Cs4InCuAs2 (C2/m)

Cs4InCuAs2 was built from Cs2AgAs (Cmcm; itself a constructed crystal) by replacing 50% of the Ag by Cu in an ordered pattern, then replacing Ag by In.

How was it computed?
The geometry is from r2SCAN (VASP, 500 eV cutoff) under symmetry constraints. Single-point runs followed with the hybrid HSE06 (VASP). Values from PBEsol (VASP) and the machine-learned potential PET-OMAD-S follow a separate relaxation.

Computing times, on virtual CPUs of a shared Intel Xeon server
Method | k-points | One run
r2SCAN (VASP) | 6×6×6 | not given
r2SCAN (GPAW) | 6×6×6 | 6.7 min on 8 CPUs
PBEsol (VASP) | 6×6×6 | not given
HSE06 (VASP) | 6×6×6 | not given
PET-OMAD-S | n/a | under 1 s on 1 CPU
One run is the wall time to compute the 8-atom cell from scratch, at fixed geometry with those k-points, plus any analysis of its bands, orbitals and charges, which differs between methods. HSE06 (VASP) takes its exact exchange from every second k-point along each axis.

A machine-learned potential finds that this structure, once disturbed, distorts and gains at least 83 meV per atom. HSE06 tends to make a metal's bands too wide and its moments too large, so a GGA is often nearer to measurement. The density of states is a broadened average over interpolated bands, and can be 20% or more from the value at the Fermi level itself.

Where are the atoms?
The crystal is monoclinic (C2/m). Its primitive cell in extended XYZ format, in Å:
8
Lattice="5.6724 -4.2985 -0.0709 5.6724 4.2985 0.0709 0 0.1351 6.0243" pbc="T T T"
As 5.672 2.294 1.352
As 5.672 -2.159 4.672
Cu 0 0 0
In 0 0.068 3.012
Cs 7.606 -1.16 1.519
Cs 3.738 1.295 4.505
Cs 7.606 1.295 4.505
Cs 3.738 -1.16 1.519

What does the calculation predict?
Method | Formation energy (eV/atom) | Volume per atom (Å³) | Bulk modulus (GPa) | Density of states at E_F (states/eV per atom)
r2SCAN | −0.316 | 36.71 | n/a | 0.79
HSE06 | n/a | n/a | n/a | 0.66
PBEsol | −0.217 | 34.61 | n/a | 0.72
PET-OMAD-S | −0.223 | 34.71 | 17 | n/a

It has no band gap in r2SCAN. It has none in HSE06 either.

What is known of its stability?
At 0 K, PET-OMAD-S finds it unstable, with imaginary vibration at the zone centre (down to 72i cm⁻¹).